Relaxed crystal structures

La2MnSb4 (P-4m2), relaxed in r2SCAN:
{"group": "P-4m2", "cell": {"a": 4.433, "c": 10.551}, "sites": [["La", "2g", 0, 0.5, 0.2542], ["Mn", "1a", 0, 0, 0], ["Sb", "1c", 0.5, 0.5, 0.5], ["Sb", "1d", 0, 0, 0.5], ["Sb", "2g", 0, 0.5, 0.8556]]}

La18Mn8GeSb36 (C2), relaxed in r2SCAN:
{"group": "C2", "cell": {"a": 18.599, "b": 18.604, "c": 12.491, "beta": 119.77}, "sites": [["La", "4c", 0.0015, 0, 0.2558], ["La", "4c", 0.0024, 0.3318, 0.2612], ["La", "4c", 0.0035, 0.6682, 0.2575], ["La", "4c", 0.1632, 0.8343, 0.7445], ["La", "4c", 0.1647, 0.1663, 0.744], ["La", "4c", 0.1671, 0.1651, 0.254], ["La", "4c", 0.1666, 0.4991, 0.7454], ["La", "4c", 0.169, 0.8329, 0.2569], ["La", "4c", 0.1725, 0.5015, 0.2625], ["Mn", "2a", 0, 0.0823, 0], ["Mn", "2a", 0, 0.7501, 0], ["Mn", "4c", 0.1653, 0.5835, 0.9983], ["Mn", "4c", 0.1658, 0.9162, 0.9999], ["Mn", "4c", 0.1675, 0.2502, 0.0018], ["Ge", "2a", 0, 0.417, 0], ["Sb", "2b", 0, 0.0832, 0.5], ["Sb", "2b", 0, 0.2491, 0.5], ["Sb", "2b", 0, 0.4166, 0.5], ["Sb", "2b", 0, 0.5828, 0.5], ["Sb", "2b", 0, 0.75, 0.5], ["Sb", "2b", 0, 0.9165, 0.5], ["Sb", "4c", 0.0301, 0.4981, 0.8471], ["Sb", "4c", 0.0329, 0.8333, 0.8503], ["Sb", "4c", 0.0352, 0.1671, 0.8546], ["Sb", "4c", 0.1321, 0.3356, 0.1522], ["Sb", "4c", 0.1325, 0.666, 0.1476], ["Sb", "4c", 0.1326, 0.9992, 0.1491], ["Sb", "4c", 0.1656, 0.0837, 0.498], ["Sb", "4c", 0.1663, 0.9165, 0.4994], ["Sb", "4c", 0.1666, 0.2496, 0.4999], ["Sb", "4c", 0.1673, 0.4168, 0.5016], ["Sb", "4c", 0.1674, 0.5832, 0.5021], ["Sb", "4c", 0.1679, 0.7504, 0.5031], ["Sb", "4c", 0.1999, 0.6667, 0.8509], ["Sb", "4c", 0.2007, 0.3329, 0.8534], ["Sb", "4c", 0.2023, 0.0001, 0.8548]]}

La18Mn8AlSb36 (C2), relaxed in r2SCAN:
{"group": "C2", "cell": {"a": 18.699, "b": 18.698, "c": 12.374, "beta": 120.25}, "sites": [["La", "4c", 0.0007, 0, 0.2534], ["La", "4c", 0.0022, 0.3328, 0.2583], ["La", "4c", 0.0024, 0.6673, 0.2557], ["La", "4c", 0.1654, 0.1668, 0.7462], ["La", "4c", 0.1652, 0.4999, 0.7464], ["La", "4c", 0.1646, 0.8334, 0.7451], ["La", "4c", 0.1673, 0.8326, 0.2528], ["La", "4c", 0.1676, 0.167, 0.2531], ["La", "4c", 0.1706, 0.5008, 0.2606], ["Mn", "2a", 0, 0.0837, 0], ["Mn", "2a", 0, 0.7484, 0], ["Mn", "4c", 0.1653, 0.5828, 0.9999], ["Mn", "4c", 0.1665, 0.2514, 0.0008], ["Mn", "4c", 0.1674, 0.9165, 0.9999], ["Al", "2a", 0, 0.417, 0], ["Sb", "2b", 0, 0.0833, 0.5], ["Sb", "2b", 0, 0.2495, 0.5], ["Sb", "2b", 0, 0.4168, 0.5], ["Sb", "2b", 0, 0.5832, 0.5], ["Sb", "2b", 0, 0.7501, 0.5], ["Sb", "2b", 0, 0.9166, 0.5], ["Sb", "4c", 0.0318, 0.4991, 0.85], ["Sb", "4c", 0.0354, 0.1669, 0.856], ["Sb", "4c", 0.0356, 0.8333, 0.8561], ["Sb", "4c", 0.1315, 0.0001, 0.1441], ["Sb", "4c", 0.132, 0.3352, 0.1498], ["Sb", "4c", 0.1324, 0.6658, 0.1478], ["Sb", "4c", 0.1657, 0.0838, 0.4978], ["Sb", "4c", 0.1658, 0.9167, 0.4978], ["Sb", "4c", 0.167, 0.25, 0.5007], ["Sb", "4c", 0.1675, 0.5835, 0.5026], ["Sb", "4c", 0.167, 0.7503, 0.5007], ["Sb", "4c", 0.1677, 0.4166, 0.503], ["Sb", "4c", 0.201, 0.3335, 0.8539], ["Sb", "4c", 0.2015, 0.6667, 0.8559], ["Sb", "4c", 0.2019, 0.9999, 0.8537]]}

La18Mn8AgSb36 (C2), relaxed in r2SCAN:
{"group": "C2", "cell": {"a": 18.837, "b": 18.875, "c": 12.207, "beta": 120.95}, "sites": [["La", "4c", 0.0011, 0, 0.2491], ["La", "4c", 0.0006, 0.3321, 0.2522], ["La", "4c", 0.0011, 0.6655, 0.2531], ["La", "4c", 0.1644, 0.1636, 0.248], ["La", "4c", 0.1658, 0.1653, 0.7465], ["La", "4c", 0.1656, 0.4985, 0.7472], ["La", "4c", 0.1659, 0.8321, 0.748], ["La", "4c", 0.1678, 0.4985, 0.2528], ["La", "4c", 0.1679, 0.8315, 0.2538], ["Mn", "2a", 0, 0.4153, 0], ["Mn", "2a", 0, 0.7488, 0], ["Mn", "4c", 0.1664, 0.2484, 0.9988], ["Mn", "4c", 0.1667, 0.5821, 0.9998], ["Mn", "4c", 0.1667, 0.9152, 0.0013], ["Ag", "2a", 0, 0.0814, 0], ["Sb", "2b", 0, 0.0814, 0.5], ["Sb", "2b", 0, 0.2488, 0.5], ["Sb", "2b", 0, 0.4152, 0.5], ["Sb", "2b", 0, 0.5824, 0.5], ["Sb", "2b", 0, 0.7487, 0.5], ["Sb", "2b", 0, 0.9159, 0.5], ["Sb", "4c", 0.0354, 0.4989, 0.857], ["Sb", "4c", 0.0355, 0.8322, 0.8568], ["Sb", "4c", 0.0362, 0.1671, 0.8523], ["Sb", "4c", 0.1307, 0.3317, 0.142], ["Sb", "4c", 0.1308, 0.6651, 0.143], ["Sb", "4c", 0.1349, 0.9963, 0.1489], ["Sb", "4c", 0.1664, 0.0817, 0.4991], ["Sb", "4c", 0.1663, 0.2484, 0.4983], ["Sb", "4c", 0.1663, 0.9153, 0.4999], ["Sb", "4c", 0.1666, 0.4152, 0.4995], ["Sb", "4c", 0.167, 0.5821, 0.5007], ["Sb", "4c", 0.1674, 0.7482, 0.5018], ["Sb", "4c", 0.2024, 0.3318, 0.8566], ["Sb", "4c", 0.2025, 0.6653, 0.857], ["Sb", "4c", 0.2023, 0.9987, 0.8579]]}

La18Mn8ZnSb36 (C2), relaxed in r2SCAN:
{"group": "C2", "cell": {"a": 18.793, "b": 18.834, "c": 12.232, "beta": 120.81}, "sites": [["La", "4c", 0.0014, 0, 0.2517], ["La", "4c", 0.0013, 0.3322, 0.2531], ["La", "4c", 0.0011, 0.666, 0.2534], ["La", "4c", 0.1654, 0.1655, 0.747], ["La", "4c", 0.1662, 0.1649, 0.2514], ["La", "4c", 0.1659, 0.4994, 0.7468], ["La", "4c", 0.1656, 0.8326, 0.7471], ["La", "4c", 0.1678, 0.4991, 0.253], ["La", "4c", 0.1676, 0.8327, 0.2535], ["Mn", "2a", 0, 0.4158, 0], ["Mn", "2a", 0, 0.7493, 0], ["Mn", "4c", 0.1664, 0.2489, 0.9997], ["Mn", "4c", 0.1664, 0.916, 0.0005], ["Mn", "4c", 0.1667, 0.5825, 0.9998], ["Zn", "2a", 0, 0.0823, 0], ["Sb", "2b", 0, 0.0822, 0.5], ["Sb", "2b", 0, 0.2491, 0.5], ["Sb", "2b", 0, 0.4157, 0.5], ["Sb", "2b", 0, 0.5826, 0.5], ["Sb", "2b", 0, 0.7492, 0.5], ["Sb", "2b", 0, 0.9162, 0.5], ["Sb", "4c", 0.0351, 0.1656, 0.8558], ["Sb", "4c", 0.0354, 0.4991, 0.8561], ["Sb", "4c", 0.0351, 0.8326, 0.8557], ["Sb", "4c", 0.1313, 0.3323, 0.144], ["Sb", "4c", 0.1313, 0.6659, 0.1437], ["Sb", "4c", 0.1313, 0.9993, 0.1446], ["Sb", "4c", 0.1667, 0.0824, 0.5002], ["Sb", "4c", 0.1667, 0.249, 0.4998], ["Sb", "4c", 0.1667, 0.4159, 0.4998], ["Sb", "4c", 0.1669, 0.5826, 0.5001], ["Sb", "4c", 0.167, 0.749, 0.5007], ["Sb", "4c", 0.1665, 0.9159, 0.5001], ["Sb", "4c", 0.2021, 0.3324, 0.8561], ["Sb", "4c", 0.202, 0.6658, 0.8557], ["Sb", "4c", 0.2019, 0.9992, 0.8563]]}

La18Mn8SiSb36 (C2), relaxed in r2SCAN:
{"group": "C2", "cell": {"a": 18.591, "b": 18.594, "c": 12.481, "beta": 119.78}, "sites": [["La", "4c", 0.0019, 0, 0.2564], ["La", "4c", 0.0019, 0.3319, 0.2599], ["La", "4c", 0.0035, 0.6678, 0.2573], ["La", "4c", 0.1637, 0.8344, 0.7448], ["La", "4c", 0.1645, 0.1665, 0.7434], ["La", "4c", 0.1661, 0.4992, 0.7455], ["La", "4c", 0.167, 0.1658, 0.2536], ["La", "4c", 0.1692, 0.8332, 0.2576], ["La", "4c", 0.172, 0.5017, 0.2613], ["Mn", "2a", 0, 0.0821, 0], ["Mn", "2a", 0, 0.7506, 0], ["Mn", "4c", 0.166, 0.584, 0.9995], ["Mn", "4c", 0.1655, 0.9163, 0.9999], ["Mn", "4c", 0.1675, 0.2501, 0.0007], ["Si", "2a", 0, 0.4171, 0], ["Sb", "2b", 0, 0.0833, 0.5], ["Sb", "2b", 0, 0.2494, 0.5], ["Sb", "2b", 0, 0.4167, 0.5], ["Sb", "2b", 0, 0.5829, 0.5], ["Sb", "2b", 0, 0.7501, 0.5], ["Sb", "2b", 0, 0.9165, 0.5], ["Sb", "4c", 0.031, 0.4971, 0.8533], ["Sb", "4c", 0.0328, 0.8333, 0.8496], ["Sb", "4c", 0.0351, 0.1669, 0.8543], ["Sb", "4c", 0.1288, 0.3369, 0.1459], ["Sb", "4c", 0.1326, 0.6666, 0.148], ["Sb", "4c", 0.133, 0.9995, 0.1498], ["Sb", "4c", 0.1658, 0.0839, 0.498], ["Sb", "4c", 0.1664, 0.2499, 0.4992], ["Sb", "4c", 0.167, 0.4171, 0.501], ["Sb", "4c", 0.1674, 0.5833, 0.5021], ["Sb", "4c", 0.1666, 0.9166, 0.5], ["Sb", "4c", 0.1679, 0.7505, 0.5031], ["Sb", "4c", 0.1998, 0.6668, 0.8508], ["Sb", "4c", 0.201, 0.3331, 0.8529], ["Sb", "4c", 0.2018, 0.0002, 0.8544]]}

La18Mn8GaSb36 (C2), relaxed in r2SCAN:
{"group": "C2", "cell": {"a": 18.788, "b": 18.788, "c": 12.288, "beta": 120.64}, "sites": [["La", "4c", 0.0009, 0, 0.2537], ["La", "4c", 0.0024, 0.6668, 0.2555], ["La", "4c", 0.0026, 0.3331, 0.2576], ["La", "4c", 0.1654, 0.1663, 0.746], ["La", "4c", 0.1647, 0.8337, 0.745], ["La", "4c", 0.1656, 0.4993, 0.7462], ["La", "4c", 0.1675, 0.1663, 0.2543], ["La", "4c", 0.1679, 0.8328, 0.2533], ["La", "4c", 0.1695, 0.4998, 0.2583], ["Mn", "2a", 0, 0.0834, 0], ["Mn", "2a", 0, 0.7492, 0], ["Mn", "4c", 0.1655, 0.5827, 0.9989], ["Mn", "4c", 0.1666, 0.2504, 0.0011], ["Mn", "4c", 0.1669, 0.9163, 0.9999], ["Ga", "2a", 0, 0.4167, 0], ["Sb", "2b", 0, 0.0831, 0.5], ["Sb", "2b", 0, 0.2493, 0.5], ["Sb", "2b", 0, 0.4164, 0.5], ["Sb", "2b", 0, 0.5827, 0.5], ["Sb", "2b", 0, 0.7498, 0.5], ["Sb", "2b", 0, 0.9164, 0.5], ["Sb", "4c", 0.0323, 0.4989, 0.8502], ["Sb", "4c", 0.0351, 0.1669, 0.8553], ["Sb", "4c", 0.0354, 0.8329, 0.8557], ["Sb", "4c", 0.1314, 0.9999, 0.144], ["Sb", "4c", 0.1322, 0.3343, 0.1493], ["Sb", "4c", 0.1317, 0.6658, 0.1456], ["Sb", "4c", 0.1661, 0.0832, 0.499], ["Sb", "4c", 0.1661, 0.9165, 0.4984], ["Sb", "4c", 0.1669, 0.2497, 0.5009], ["Sb", "4c", 0.1672, 0.5832, 0.5015], ["Sb", "4c", 0.167, 0.7501, 0.5005], ["Sb", "4c", 0.1675, 0.4164, 0.5022], ["Sb", "4c", 0.2012, 0.3331, 0.855], ["Sb", "4c", 0.2015, 0.6666, 0.855], ["Sb", "4c", 0.2024, 0.9997, 0.8552]]}

La18Mn8AuSb36 (C2), relaxed in r2SCAN:
{"group": "C2", "cell": {"a": 18.852, "b": 18.89, "c": 12.185, "beta": 121.05}, "sites": [["La", "4c", 0.0004, 0, 0.2464], ["La", "4c", 0.0008, 0.332, 0.2519], ["La", "4c", 0.0012, 0.6652, 0.2533], ["La", "4c", 0.1633, 0.1631, 0.2454], ["La", "4c", 0.1661, 0.1647, 0.7467], ["La", "4c", 0.1656, 0.4984, 0.748], ["La", "4c", 0.1658, 0.8319, 0.7476], ["La", "4c", 0.1674, 0.831, 0.253], ["La", "4c", 0.1681, 0.4983, 0.2536], ["Mn", "2a", 0, 0.4155, 0], ["Mn", "2a", 0, 0.748, 0], ["Mn", "4c", 0.1662, 0.5817, 0.9999], ["Mn", "4c", 0.1671, 0.2488, 0.9989], ["Mn", "4c", 0.1675, 0.9142, 0.0012], ["Au", "2a", 0, 0.0814, 0], ["Sb", "2b", 0, 0.0808, 0.5], ["Sb", "2b", 0, 0.2483, 0.5], ["Sb", "2b", 0, 0.4149, 0.5], ["Sb", "2b", 0, 0.582, 0.5], ["Sb", "2b", 0, 0.7484, 0.5], ["Sb", "2b", 0, 0.9157, 0.5], ["Sb", "4c", 0.0349, 0.4987, 0.8562], ["Sb", "4c", 0.0359, 0.8318, 0.8577], ["Sb", "4c", 0.0371, 0.167, 0.8545], ["Sb", "4c", 0.1307, 0.3316, 0.1415], ["Sb", "4c", 0.131, 0.6646, 0.1437], ["Sb", "4c", 0.134, 0.996, 0.1461], ["Sb", "4c", 0.1659, 0.0814, 0.4978], ["Sb", "4c", 0.1664, 0.248, 0.498], ["Sb", "4c", 0.1658, 0.9151, 0.4989], ["Sb", "4c", 0.167, 0.415, 0.5004], ["Sb", "4c", 0.1675, 0.582, 0.5017], ["Sb", "4c", 0.1675, 0.7479, 0.502], ["Sb", "4c", 0.2017, 0.3315, 0.8548], ["Sb", "4c", 0.2026, 0.6651, 0.8577], ["Sb", "4c", 0.2027, 0.9983, 0.8585]]}
